Relaxed structures from a DFT study of an O vacancy near the interface of HfSiO4 on Si(001)

They can include metastable forms and reference structures, such as a clean host or a free molecule. Learned potentials proposed many of the starting structures, and made any amorphous part.

A periodic cell (H4Hf19O87Si123, charge +2), relaxed in r2SCAN:
233
Lattice="10.8885 0 0 0 10.8885 0 -1.2979 0.0441 32.6726" pbc="T T T"
O 1.17 3.932 0.048
O 9.211 1.421 0.124
O 3.556 6.804 0.051
Si 0.228 5.225 0.449
Si 4.797 5.772 0.446
Si 5.618 10.248 0.487
Si 8.075 2.497 0.617
Si 7.406 8.639 0.63
Si 10.321 0.347 0.678
Si 2.243 2.879 0.736
Si 2.535 7.921 0.737
Si 9.296 4.18 1.717
Si 6.459 1.244 1.771
Si 6.419 6.869 1.802
Si 3.809 4.14 1.893
Si 3.82 9.524 1.865
Si 9.167 9.562 1.871
Si 1.008 1.409 2.038
Si 1.077 6.72 2.059
Si 5.152 2.677 3.146
Si 7.854 5.475 3.083
Si 10.524 8.161 3.213
Si 2.427 10.876 3.224
Si 7.83 0.014 3.272
Si 10.54 2.84 3.279
Si 5.093 8.14 3.288
Si 2.472 5.414 3.379
Si 6.524 4.074 4.488
Si 3.767 1.373 4.569
Si 9.189 1.414 4.592
Si 9.156 6.805 4.558
Si 1.041 9.512 4.558
Si 6.468 9.524 4.616
Si 1.042 4.09 4.677
Si 3.784 6.811 4.691
Si 10.571 0.015 5.903
Si 7.832 2.75 5.94
Si 5.176 5.409 5.931
Si 5.102 0.008 5.951
Si 2.4 2.692 5.972
Si 10.536 5.474 5.956
Si 2.379 8.18 5.97
Si 7.823 8.151 5.956
Si 1.026 1.336 7.321
Si 6.472 1.375 7.291
Si 3.78 4.074 7.287
Si 9.19 4.094 7.316
Si 1.018 6.824 7.315
Si 6.484 6.778 7.332
Si 3.737 9.539 7.327
Si 9.208 9.536 7.268
Si 2.405 5.445 8.628
Si 7.833 10.881 8.625
Si -0.341 2.714 8.662
Si 5.121 2.723 8.657
Si 7.838 5.428 8.702
Si -0.341 8.185 8.654
Si 5.098 8.151 8.667
Si 2.374 10.879 8.699
Si 3.764 1.37 10.007
Si 9.158 1.351 10.012
Si 1.048 4.09 9.985
Si 3.736 6.789 10.04
Si 9.202 6.821 10.017
Si 6.48 9.52 10.002
Si 6.461 4.063 10.056
Si 1.002 9.511 10.052
Si 2.425 2.756 11.341
Si -0.312 5.453 11.339
Si 7.79 2.668 11.415
Si 5.106 5.432 11.414
Si 2.364 8.138 11.407
Si 7.823 8.151 11.377
Si -0.396 10.873 11.374
Si 5.122 10.89 11.351
Si 1.045 1.367 12.604
Si 9.206 4.083 12.656
Si 3.78 9.518 12.687
Si 6.412 1.314 12.821
Si 3.757 4.074 12.792
Si 1 6.768 12.784
Si 6.479 6.801 12.77
Si 9.12 9.524 12.767
Si -0.31 2.706 13.939
Si 2.38 10.906 13.942
Si 7.834 5.338 14.088
Si -0.393 8.159 14.093
Si 5.113 8.196 14.107
Si 5.071 2.7 14.204
Si 2.416 5.455 14.155
Si 7.721 10.797 14.202
Si 9.21 1.365 15.263
Si 1.053 9.556 15.29
Si 1.061 4.008 15.425
Si 3.589 1.333 15.463
Si 3.8 6.829 15.495
Si 9.014 6.932 15.488
Si 6.498 4.018 15.566
Si 6.359 9.456 15.709
Si 10.127 5.112 16.258
Si -0.208 0.142 16.56
Si 5.535 5.824 16.71
Si 2.517 8.398 16.681
Si 8.201 2.826 16.763
Si 4.637 10.665 16.842
Si 1.974 2.358 16.879
Si 7.184 7.542 16.928
O 9.211 4.119 17.136
O 0.809 1.247 17.286
O 3.484 9.575 17.446
H 9.946 10.296 17.623
O 1.455 7.613 17.69
O 5.169 0.677 18.13
O 8.157 1.973 18.122
H 5.156 5.415 18.081
O 2.414 2.822 18.369
O 7.584 7.571 18.523
O 3.927 7.683 19.271
Hf 0.63 7.233 19.373
Si 4.732 0.987 19.645
O -0.151 0.469 19.848
O 3.143 0.541 19.83
O 9.908 5.894 19.799
O 9.989 8.616 19.785
Hf 8.928 1.722 19.936
Hf 1.581 2.086 20.056
O -0.054 3.271 20.073
O 5.072 2.458 20.217
O 1.43 9.116 20.159
O 7.604 0.392 20.324
O 4.431 5.138 20.321
O 1.979 6.187 20.277
Si 3.579 6.503 20.342
Hf 8.289 7.328 20.346
O 8.397 3.652 20.377
Hf 3.467 9.336 20.358
Si -0.059 9.854 20.483
O 5.281 10.554 20.54
Si 9.785 4.414 20.613
Si 4.291 3.67 21.038
O 2.741 3.272 21.087
O 7.653 9.007 21.29
Si 6.73 10.416 21.486
O 7.136 6.244 21.612
O 3.761 7.512 21.631
O 1.436 1.075 22.011
O 9.419 1.652 22.084
O -0.352 9.882 22.058
O -0.86 4.817 22.17
O 9.385 7.403 22.274
O 3.213 9.921 22.301
O 4.973 3.945 22.518
O 6.989 0.638 22.671
O 5.83 9.327 22.669
Si 2.709 0.485 22.882
O 3.895 1.52 22.952
Si 8.13 1.699 23.123
Si 9.751 6.085 23.155
Hf 7.424 8.003 23.183
Hf 6.659 5.018 23.328
Hf -0.113 0.397 23.364
O 7.485 3.16 23.355
Hf 4.25 8.307 23.451
O 5.722 6.948 23.794
O 8.337 5.975 24
O 2.246 7.937 24.01
O 0.141 6.215 24.099
O 1.887 0.167 24.251
Hf 4.649 2.767 24.306
O 8.989 1.016 24.355
O 7.926 9.143 24.627
Si 1.427 6.813 24.866
O 5.708 1.3 25.017
O -0.184 9.998 24.96
O 5.722 4.445 25.152
O 2.487 5.627 25.188
O 4.03 9.348 25.209
O 3.058 3.11 25.395
Hf 1.797 9.457 25.793
Hf 8.916 10.328 25.825
Si 2.551 4.397 26.247
O 1.023 7.678 26.166
Si 5.955 1.127 26.589
Si 4.571 9.336 26.752
O 7.493 0.708 26.904
O -1.013 1.166 26.947
O 1.088 4.305 26.951
O 5.684 8.205 27.072
O 5.648 2.55 27.247
O 5.11 10.785 27.155
Hf 5.749 4.48 27.273
O 1.2 10.596 27.274
O 9.006 9.16 27.399
O 3.617 4.658 27.46
O 3.178 9.127 27.525
O 7.659 4.749 27.763
Si 0.234 0.788 27.852
O 1.17 2.028 28.392
Si 5.827 7.69 28.641
Hf 8.432 1.119 28.691
O 5.204 6.189 28.66
Hf 0.622 4.11 28.804
O 9.591 3.212 28.896
Si 8.505 8.898 28.913
Si 8.678 4.61 29.018
O 7.412 7.692 29.006
O 3.577 0.87 29.078
O -0.893 5.617 29.079
O -0.574 0.335 29.21
O 7.864 10.28 29.446
O 5.288 3.852 29.504
Si 2.343 1.714 29.587
O 1.644 5.733 29.648
O 4.935 8.626 29.583
Hf 3.688 5.076 29.723
Hf 3.364 9.817 29.728
O 7.164 2.088 29.753
O -1.052 8.525 29.821
O 2.433 3.328 29.9
O 1.643 8.786 29.958
Si 6.555 3.409 30.425
O 7.747 4.546 30.352
Hf 0.204 7.033 30.434
O 1.608 0.671 30.6
Hf 0.209 10.114 30.765
O 3.983 5.391 31.604
O 3.85 10.278 31.6
O -0.95 6.112 31.724
O 6.084 3.18 31.941
H 6.511 8.283 31.925
O -1.057 10.809 32.034
O 0.389 8.445 32.078
H 1.648 2.217 32.317

A periodic cell (H4Hf19O87Si123, charge +2), relaxed in r2SCAN:
233
Lattice="10.8885 0 0 0 10.8885 0 -1.2979 0.0441 32.6726" pbc="T T T"
O 9.244 1.445 0.144
O 1.202 3.95 0.062
O 3.597 6.829 0.075
Si 0.251 5.239 0.449
Si 4.83 5.785 0.432
Si 5.632 10.259 0.451
Si 8.101 2.516 0.625
Si 7.437 8.666 0.614
Si 10.351 0.365 0.687
Si 2.279 2.896 0.736
Si 2.554 7.938 0.725
Si 9.327 4.199 1.721
Si 6.481 1.254 1.762
Si 6.455 6.892 1.785
Si 3.843 4.163 1.894
Si 3.845 9.544 1.853
Si 9.189 9.585 1.876
Si 1.042 1.432 2.041
Si 1.105 6.738 2.058
Si 5.19 2.7 3.145
Si 7.89 5.508 3.08
Si 2.468 0.014 3.224
Si 10.559 8.189 3.215
Si 7.855 0.041 3.275
Si 10.577 2.868 3.284
Si 5.13 8.167 3.277
Si 2.507 5.44 3.381
Si 6.562 4.106 4.481
Si 3.804 1.404 4.568
Si 9.221 1.445 4.588
Si 9.19 6.837 4.556
Si 1.077 9.545 4.555
Si 6.498 9.552 4.614
Si 1.077 4.121 4.68
Si 3.822 6.845 4.684
Si 10.61 0.051 5.911
Si 7.872 2.791 5.948
Si 5.218 5.445 5.936
Si 5.142 0.043 5.962
Si 2.443 2.728 5.984
Si 10.573 5.512 5.964
Si 2.421 8.219 5.976
Si 7.863 8.188 5.966
Si 1.066 1.375 7.325
Si 6.512 1.418 7.29
Si 3.822 4.117 7.289
Si 9.229 4.135 7.323
Si 6.524 6.819 7.334
Si 1.053 6.868 7.311
Si 3.776 9.58 7.332
Si 9.248 9.577 7.271
Si 7.88 0.042 8.642
Si 2.447 5.497 8.639
Si 2.418 0.035 8.722
Si -0.295 2.758 8.686
Si 5.169 2.772 8.677
Si 7.881 5.476 8.727
Si -0.295 8.232 8.674
Si 5.142 8.196 8.689
Si 3.809 1.422 10.017
Si 9.204 1.398 10.027
Si 1.096 4.146 9.992
Si 3.773 6.839 10.047
Si 9.247 6.874 10.03
Si 6.529 9.571 10.007
Si 6.503 4.115 10.074
Si 1.048 9.558 10.07
Si -0.344 0.035 11.416
Si 5.177 0.061 11.375
Si 2.478 2.819 11.374
Si -0.258 5.507 11.371
Si 5.14 5.492 11.445
Si 2.41 8.187 11.446
Si 7.87 8.21 11.41
Si 7.852 2.729 11.452
Si 1.071 1.459 12.62
Si 9.251 4.156 12.681
Si 3.833 9.582 12.698
Si 6.468 1.375 12.839
Si 3.804 4.136 12.831
Si 1.053 6.818 12.82
Si 6.522 6.851 12.776
Si 9.177 9.569 12.803
Si 2.435 0.112 13.961
Si -0.23 2.825 14.018
Si 7.902 5.443 14.121
Si 5.175 8.264 14.136
Si 2.442 5.486 14.229
Si -0.366 8.175 14.161
Si 7.791 10.873 14.242
Si 5.145 2.769 14.254
Si 9.277 1.458 15.277
Si 1.11 9.62 15.252
Si 3.647 1.415 15.485
Si 1.016 4.144 15.537
Si 3.86 6.888 15.497
Si 6.601 4.094 15.579
Si 9.162 6.818 15.55
Si 6.456 9.504 15.724
Si -0.156 0.181 16.558
Si 5.602 5.89 16.722
Si 2.591 8.498 16.681
Si 8.346 2.949 16.842
Si 1.992 2.442 16.913
Si 7.319 7.559 16.934
Si 4.726 10.741 16.862
Si -0.449 5.365 16.956
O 0.864 1.273 17.277
O 9.321 4.176 17.31
O 3.583 9.645 17.413
H 9.987 10.301 17.584
O 1.538 7.82 17.695
O 8.194 1.976 18.108
H 5.212 5.468 18.086
O 5.212 0.736 18.162
O 2.394 2.865 18.417
O 7.635 7.562 18.542
Hf 0.471 6.944 19.064
O 3.971 7.679 19.276
Si 4.714 0.986 19.678
O 10.038 8.464 19.748
O -0.218 0.392 19.826
O 3.125 0.555 19.818
Hf 8.892 1.635 19.951
O 9.754 5.78 19.97
O 1.929 6.105 20.014
Hf 1.539 2.056 20.08
O 1.464 9.198 20.124
O -0.127 3.2 20.172
O 7.554 0.318 20.306
O 5.042 2.456 20.254
O 4.371 5.119 20.313
Si 3.494 6.477 20.266
Hf 3.403 9.31 20.347
Hf 8.293 7.278 20.395
Si -0.046 9.752 20.429
O 8.306 3.516 20.487
O 5.236 10.537 20.551
Si 9.676 4.307 20.742
Si 4.233 3.665 21.043
O 2.689 3.243 21.119
O 7.641 8.966 21.33
Si 6.68 10.352 21.478
O 7.098 6.185 21.644
O 3.572 7.427 21.617
O 1.384 1.024 22.01
O -0.386 9.799 22.008
O 9.363 1.557 22.102
O 9.915 4.71 22.304
O 3.178 9.88 22.313
O 9.316 7.349 22.357
O 4.905 3.93 22.531
O 5.754 9.236 22.636
O 6.927 0.567 22.669
Si 2.654 0.432 22.886
O 3.833 1.475 22.973
Si 8.064 1.629 23.132
Si 9.672 6.025 23.236
Hf 7.346 7.949 23.209
Hf -0.177 0.3 23.322
Hf 6.616 4.97 23.314
O 7.408 3.086 23.372
Hf 4.152 8.225 23.406
O 5.634 6.879 23.779
O 2.146 7.905 24.027
O 8.249 5.934 24.074
O 1.821 0.109 24.248
O 0.064 6.151 24.183
Hf 4.608 2.73 24.289
O 8.927 0.937 24.358
O 7.822 9.093 24.669
Si 1.365 6.769 24.901
O 5.687 1.288 25.021
O -0.241 9.916 24.952
O 5.681 4.401 25.173
O 2.461 5.603 25.197
O 3.972 9.265 25.196
O 3.035 3.077 25.409
Hf 1.741 9.411 25.78
Hf 8.867 10.27 25.815
Si 2.533 4.368 26.248
O 0.995 7.631 26.215
Si 5.926 1.093 26.588
Si 4.532 9.293 26.727
O 7.454 0.651 26.916
O -1.054 1.143 26.944
O 1.07 4.285 26.956
O 5.656 8.18 27.078
O 5.058 10.752 27.12
Hf 5.733 4.439 27.248
O 5.654 2.507 27.287
O 1.166 10.567 27.268
O 8.983 9.131 27.416
O 3.599 4.623 27.469
O 3.156 9.098 27.54
Si 0.201 0.766 27.835
O 7.641 4.734 27.755
O 1.143 2.003 28.383
Si 5.801 7.661 28.64
Hf 8.402 1.096 28.682
O 5.188 6.156 28.657
Hf 0.603 4.088 28.802
O 9.574 3.206 28.89
Si 8.474 8.881 28.922
Si 8.66 4.603 29.006
O 7.382 7.673 29.023
O 3.55 0.843 29.064
O -0.909 5.611 29.078
O -0.6 0.322 29.206
O 5.268 3.819 29.532
O 7.84 10.263 29.464
Si 2.319 1.691 29.572
O 4.907 8.583 29.599
Hf 3.681 5.049 29.706
O 1.63 5.714 29.654
Hf 3.344 9.785 29.688
O 7.17 2.072 29.789
O -1.082 8.513 29.835
O 2.412 3.303 29.894
O 1.615 8.766 29.942
O 7.736 4.547 30.347
Si 6.553 3.402 30.431
Hf 0.191 7.023 30.402
O 1.587 0.659 30.6
Hf 0.192 10.103 30.746
O 3.987 5.388 31.597
O 3.847 10.274 31.579
O -0.95 6.119 31.728
H 6.565 8.307 31.919
O 6.102 3.197 31.962
O 0.4 8.439 32.073
O -1.037 10.806 32.054
H 1.683 2.228 32.322

A periodic cell (H4Hf19O87Si123, charge +2), relaxed in r2SCAN:
233
Lattice="10.8885 0 0 0 10.8885 0 -1.2979 0.0441 32.6726" pbc="T T T"
O 1.175 3.934 0.049
O 9.213 1.426 0.126
O 3.562 6.81 0.053
Si 0.233 5.228 0.443
Si 4.8 5.775 0.439
Si 5.617 10.252 0.476
Si 8.078 2.504 0.616
Si 7.408 8.645 0.624
Si 10.323 0.35 0.676
Si 2.249 2.881 0.734
Si 2.535 7.927 0.728
Si 9.302 4.185 1.715
Si 6.46 1.247 1.766
Si 6.424 6.872 1.795
Si 3.814 4.144 1.891
Si 3.822 9.527 1.859
Si 9.168 9.566 1.869
Si 1.012 1.412 2.035
Si 1.08 6.725 2.053
Si 5.156 2.681 3.143
Si 7.859 5.48 3.08
Si 10.528 8.165 3.211
Si 2.432 10.879 3.222
Si 7.831 0.019 3.269
Si 10.545 2.843 3.276
Si 5.096 8.143 3.282
Si 2.475 5.419 3.374
Si 6.529 4.077 4.486
Si 3.772 1.376 4.568
Si 9.193 1.418 4.589
Si 9.161 6.809 4.557
Si 1.046 9.516 4.557
Si 6.471 9.527 4.612
Si 1.046 4.095 4.674
Si 3.789 6.816 4.688
Si 10.575 0.02 5.901
Si 7.837 2.754 5.939
Si 5.18 5.413 5.929
Si 5.107 0.011 5.95
Si 2.404 2.697 5.97
Si 10.542 5.477 5.955
Si 2.385 8.184 5.969
Si 7.827 8.156 5.954
Si 1.032 1.341 7.32
Si 6.479 1.377 7.289
Si 3.785 4.078 7.285
Si 9.196 4.097 7.316
Si 1.025 6.827 7.314
Si 6.49 6.783 7.331
Si 3.744 9.541 7.328
Si 9.213 9.54 7.266
Si 2.412 5.448 8.63
Si 7.84 10.885 8.626
Si -0.335 2.718 8.664
Si 5.126 2.726 8.653
Si 7.844 5.433 8.701
Si -0.336 8.188 8.651
Si 5.106 8.154 8.671
Si 2.38 10.884 8.698
Si 3.771 1.375 10.007
Si 9.164 1.354 10.015
Si 1.054 4.094 9.989
Si 3.743 6.791 10.044
Si 9.209 6.825 10.016
Si 1.008 9.514 10.048
Si 6.49 9.524 10.005
Si 6.465 4.065 10.053
Si 2.432 2.758 11.345
Si -0.306 5.46 11.342
Si 7.792 2.672 11.414
Si 5.114 5.429 11.419
Si 2.369 8.145 11.405
Si 7.837 8.155 11.381
Si -0.387 10.874 11.374
Si 5.13 10.896 11.351
Si 1.054 1.365 12.607
Si 9.207 4.087 12.652
Si 3.785 9.525 12.684
Si 6.42 1.318 12.826
Si 3.765 4.071 12.801
Si 1.009 6.777 12.786
Si 6.491 6.802 12.767
Si 9.136 9.526 12.777
Si -0.311 2.706 13.928
Si 2.391 0.02 13.952
Si 7.842 5.342 14.093
Si -0.371 8.165 14.113
Si 5.121 8.198 14.094
Si 5.074 2.691 14.22
Si 2.421 5.462 14.154
Si 7.734 10.803 14.204
Si 9.22 1.372 15.269
Si 1.075 9.568 15.32
Si 1.054 4.013 15.404
Si 3.587 1.324 15.494
Si 3.815 6.837 15.488
Si 9.025 6.938 15.496
Si 6.5 4.023 15.568
Si 6.367 9.45 15.693
Si 10.132 5.115 16.266
Si -0.197 0.157 16.577
Si 5.539 5.83 16.712
Si 2.546 8.396 16.706
Si 8.2 2.834 16.762
Si 1.963 2.389 16.877
Si 7.185 7.544 16.923
Si 4.665 10.648 16.856
O 9.215 4.12 17.141
O 0.819 1.26 17.313
O 3.541 9.532 17.556
H 9.949 10.298 17.623
O 1.53 7.6 17.735
O 5.259 0.674 18.104
O 8.129 1.981 18.116
H 5.148 5.459 18.091
O 2.366 2.921 18.351
O 7.557 7.58 18.52
Hf 0.595 7.244 19.377
Si 4.796 1.039 19.599
O 3.17 0.658 19.684
O 3.997 7.742 19.717
O -0.231 0.491 19.824
O 9.874 5.907 19.788
O 9.937 8.618 19.764
Hf 8.877 1.738 19.945
Hf 1.555 2.126 20.023
O -0.078 3.292 20.061
O 1.359 9.181 20.094
O 5.117 2.5 20.173
O 4.356 5.091 20.22
Hf 3.366 9.523 20.212
O 7.541 0.416 20.322
O 1.926 6.252 20.329
O 8.369 3.676 20.371
Hf 8.243 7.333 20.353
Si -0.138 9.878 20.454
O 5.236 10.612 20.543
Si 9.761 4.431 20.604
Si 3.534 6.437 20.593
Si 4.291 3.67 21.002
O 2.748 3.229 21.089
O 7.64 9.024 21.284
Si 6.684 10.407 21.483
O 7.089 6.261 21.625
O 1.442 1.01 21.933
O -0.409 9.885 22.032
O 9.385 1.651 22.073
O 3.734 6.858 22.114
O -0.858 4.818 22.157
O 3.171 9.83 22.181
O 9.367 7.395 22.262
O 4.967 3.933 22.483
O 5.767 9.261 22.611
O 6.972 0.596 22.693
Si 2.703 0.412 22.82
O 3.904 1.43 22.912
Si 8.101 1.688 23.124
Si 9.746 6.079 23.145
Hf 7.422 8.01 23.197
Hf -0.127 0.386 23.344
O 7.447 3.147 23.345
Hf 6.631 5.03 23.343
Hf 4.241 8.204 23.454
O 5.805 6.966 23.925
O 8.338 5.952 23.989
O 2.185 8.005 24.05
O 0.13 6.22 24.095
O 1.885 0.118 24.19
Hf 4.615 2.746 24.247
O 8.987 1.023 24.347
O 7.907 9.185 24.613
Si 1.4 6.834 24.874
O -0.195 10.007 24.942
O 5.686 1.324 25.017
O 5.686 4.411 25.142
O 2.485 5.665 25.189
O 4.024 9.312 25.204
O 3.035 3.129 25.34
Hf 1.796 9.44 25.784
Hf 8.913 10.339 25.824
Si 2.545 4.408 26.219
O 0.989 7.678 26.189
Si 5.943 1.13 26.585
Si 4.564 9.328 26.742
O 7.481 0.707 26.894
O -1.025 1.175 26.941
O 1.083 4.308 26.926
O 5.683 8.209 27.078
O 5.093 10.785 27.136
O 1.195 10.613 27.249
O 5.659 2.541 27.276
Hf 5.737 4.469 27.257
O 3.61 4.641 27.44
O 8.994 9.158 27.39
O 3.173 9.127 27.526
O 7.648 4.757 27.748
Si 0.226 0.794 27.84
O 1.159 2.035 28.385
O 5.191 6.185 28.648
Si 5.818 7.686 28.641
Hf 8.421 1.124 28.683
Hf 0.616 4.118 28.781
O 9.584 3.222 28.878
Si 8.494 8.899 28.904
Si 8.669 4.619 29.001
O 7.402 7.691 29.01
O 3.564 0.87 29.072
O -0.9 5.626 29.063
O -0.583 0.337 29.198
O 7.854 10.283 29.436
O 5.28 3.852 29.507
Si 2.332 1.718 29.58
O 1.638 5.739 29.632
O 4.923 8.614 29.589
Hf 3.682 5.075 29.714
Hf 3.357 9.815 29.716
O 7.168 2.091 29.765
O -1.063 8.53 29.814
O 2.424 3.332 29.89
O 1.632 8.791 29.946
O 7.742 4.557 30.339
Si 6.554 3.417 30.423
Hf 0.197 7.037 30.416
O 1.594 0.679 30.595
Hf 0.2 10.118 30.754
O 3.977 5.393 31.596
O 3.843 10.282 31.593
O -0.946 6.112 31.715
O 6.09 3.195 31.944
H 6.52 8.289 31.922
O -1.06 10.809 32.032
O 0.39 8.446 32.068
H 1.655 2.219 32.317

A periodic cell (H4Hf19O87Si123), relaxed in r2SCAN:
233
Lattice="10.8885 0 0 0 10.8885 0 -1.2979 0.0441 32.6726" pbc="T T T"
O 9.262 1.408 0.132
O 1.239 3.922 0.054
O 3.614 6.804 0.074
Si 4.846 5.758 0.434
Si 5.648 10.228 0.438
Si 0.278 5.202 0.453
Si 8.124 2.484 0.626
Si 7.457 8.63 0.614
Si 10.366 0.329 0.691
Si 2.31 2.864 0.739
Si 2.566 7.913 0.716
Si 9.358 4.154 1.729
Si 6.508 1.215 1.765
Si 6.485 6.848 1.788
Si 3.869 9.507 1.849
Si 3.875 4.126 1.9
Si 9.214 9.542 1.882
Si 1.073 1.389 2.037
Si 1.132 6.705 2.057
Si 7.924 5.46 3.089
Si 5.221 2.659 3.154
Si 10.587 8.145 3.227
Si 2.499 10.862 3.229
Si 10.613 2.818 3.288
Si 5.156 8.124 3.275
Si 7.884 10.887 3.28
Si 2.536 5.404 3.383
Si 6.602 4.053 4.501
Si 3.843 1.352 4.585
Si 9.264 1.389 4.601
Si 9.232 6.776 4.576
Si 1.122 9.493 4.571
Si 6.534 9.498 4.624
Si 1.117 4.069 4.686
Si 3.864 6.795 4.695
Si 5.258 5.395 5.946
Si -0.235 10.884 5.92
Si 2.479 2.677 5.988
Si 7.919 2.731 5.957
Si 10.625 5.448 5.98
Si 7.897 8.123 5.967
Si 2.47 8.164 5.989
Si 5.183 10.874 5.971
Si 1.114 1.318 7.346
Si 6.571 1.346 7.309
Si 3.867 4.056 7.302
Si 9.28 4.066 7.348
Si 1.123 6.794 7.335
Si 9.303 9.491 7.272
Si 6.569 6.757 7.364
Si 3.834 9.515 7.363
Si 7.937 10.83 8.63
Si -0.248 2.689 8.707
Si 5.219 2.709 8.664
Si 2.521 5.434 8.67
Si 7.938 5.416 8.736
Si 5.195 8.129 8.724
Si -0.237 8.15 8.67
Si 2.467 10.861 8.728
Si 9.264 1.268 10.028
Si 3.875 1.358 10.022
Si 1.148 4.091 10.018
Si 6.55 4.047 10.074
Si 3.849 6.767 10.124
Si 9.321 6.799 10.059
Si 1.106 9.47 10.074
Si 6.614 9.484 10.052
Si 7.872 2.598 11.367
Si 2.54 2.755 11.35
Si -0.199 5.444 11.407
Si -0.28 10.799 11.422
Si 5.24 10.871 11.362
Si 5.266 5.433 11.503
Si 2.441 8.119 11.477
Si 7.98 8.13 11.455
Si 1.189 1.313 12.578
Si 9.304 3.957 12.577
Si 3.922 9.493 12.706
Si 6.511 1.304 12.841
Si 3.846 4.086 12.823
Si 6.724 6.749 12.89
Si 1.07 6.793 12.917
Si 9.277 9.463 12.908
Si 2.566 0.057 13.948
Si -0.163 2.652 13.874
Si 8.087 5.174 14.125
Si 5.283 8.189 14.117
Si 5.137 2.694 14.212
Si 2.511 5.455 14.219
Si 7.852 10.819 14.225
Si -0.259 8.163 14.396
Si 9.353 1.386 15.27
Si 0.906 4.141 15.345
Si 1.28 9.657 15.34
Si 3.614 1.443 15.521
Si 6.582 3.983 15.51
Si 3.979 6.848 15.524
Si 6.482 9.501 15.706
Si 9.763 5.275 15.882
Si -0.046 0.215 16.609
Si 9.79 7.442 16.589
Si 8.286 2.879 16.715
Si 5.79 5.872 16.675
Si 2.778 8.496 16.713
Si 1.911 2.596 16.863
Si 4.801 10.801 16.855
O 9.202 4.217 17.046
Si 7.419 7.648 16.983
O 0.876 1.377 17.408
O 3.746 9.645 17.606
H 10.123 10.316 17.635
O 1.9 7.837 17.892
O 5.324 0.844 18.116
O 8.194 2.037 18.082
H 5.426 5.496 18.067
O 2.307 3.144 18.338
O 7.338 7.726 18.637
Hf 0.409 7.395 19.078
O 3.111 0.794 19.588
Si 4.742 1.135 19.587
O -0.373 0.589 19.826
O 9.721 6.006 19.818
O 9.814 8.701 19.782
Hf 1.449 2.207 19.912
O 3.94 7.798 19.909
Hf 8.768 1.831 19.953
O 1.229 9.344 19.963
Hf 3.232 9.585 19.974
O -0.187 3.374 20.068
O 1.707 6.343 20.143
O 5.039 2.59 20.19
O 4.163 5.152 20.185
O 7.411 0.511 20.322
O 8.263 3.754 20.397
Hf 8.16 7.403 20.371
Si -0.243 9.966 20.427
O 5.118 10.668 20.503
Si 9.657 4.531 20.599
Si 3.271 6.458 20.584
Si 4.148 3.741 20.969
O 2.624 3.247 21.072
O 7.544 9.104 21.317
Si 6.555 10.459 21.452
O 6.982 6.317 21.646
O 1.335 1.065 21.882
O 3.038 9.843 22.025
O -0.495 9.944 22.015
O 9.274 1.705 22.102
O 9.906 4.897 22.169
O 3.41 6.725 22.162
O 9.214 7.482 22.36
O 4.829 3.992 22.459
O 5.615 9.288 22.577
Si 2.601 0.407 22.711
O 6.855 0.606 22.698
O 3.816 1.411 22.883
Si 7.971 1.711 23.128
Si 9.6 6.132 23.18
Hf 7.248 8.071 23.193
Hf -0.216 0.451 23.298
O 7.265 3.15 23.337
Hf 6.507 5.089 23.29
Hf 4.036 8.201 23.303
O 5.619 6.985 23.848
O 8.193 5.953 24.02
O 2.004 8.04 24.013
O 1.808 0.101 24.103
Hf 4.558 2.746 24.164
O -0.024 6.227 24.16
O 8.865 1.045 24.352
O 7.75 9.194 24.667
Si 1.272 6.858 24.872
O -0.279 10.054 24.916
O 5.639 1.364 25.001
O 5.602 4.432 25.144
O 3.912 9.237 25.146
O 2.381 5.708 25.193
O 2.993 3.169 25.287
Hf 1.706 9.465 25.714
Hf 8.828 10.355 25.786
Si 2.499 4.429 26.186
O 0.905 7.718 26.194
Si 5.874 1.131 26.561
Si 4.489 9.29 26.668
O 7.409 0.709 26.906
O 9.801 1.192 26.947
O 1.046 4.29 26.919
O 5.614 8.181 27.033
O 5.028 10.754 27.041
Hf 5.69 4.451 27.195
O 1.161 10.643 27.207
O 5.587 2.524 27.293
O 3.565 4.644 27.419
O 8.966 9.201 27.388
O 3.126 9.126 27.509
O 7.609 4.726 27.72
Si 0.175 0.793 27.82
O 1.113 2.026 28.385
O 5.173 6.157 28.625
Si 5.78 7.668 28.591
Hf 8.377 1.104 28.672
Hf 0.583 4.105 28.768
O 9.551 3.216 28.874
Si 8.459 8.901 28.887
O 3.534 0.859 29.041
Si 8.629 4.609 28.972
O -0.94 5.62 29.042
O 7.368 7.689 28.954
O -0.615 0.318 29.186
O 5.236 3.822 29.544
O 7.816 10.27 29.453
Si 2.302 1.704 29.558
O 1.604 5.723 29.63
O 4.894 8.586 29.561
Hf 3.667 5.056 29.694
Hf 3.336 9.795 29.665
O 7.149 2.085 29.774
O -1.103 8.512 29.807
O 2.397 3.317 29.874
O 1.608 8.776 29.911
O 7.708 4.563 30.316
Si 6.534 3.412 30.428
Hf 0.163 7.015 30.391
O 1.577 0.66 30.578
Hf 0.189 10.095 30.726
O 3.981 5.381 31.578
O 3.855 10.26 31.56
O -0.939 6.077 31.717
H 6.587 8.271 31.918
O 6.123 3.187 31.966
O 0.415 8.411 32.048
O -1.033 10.771 32.045
H 1.719 2.207 32.32
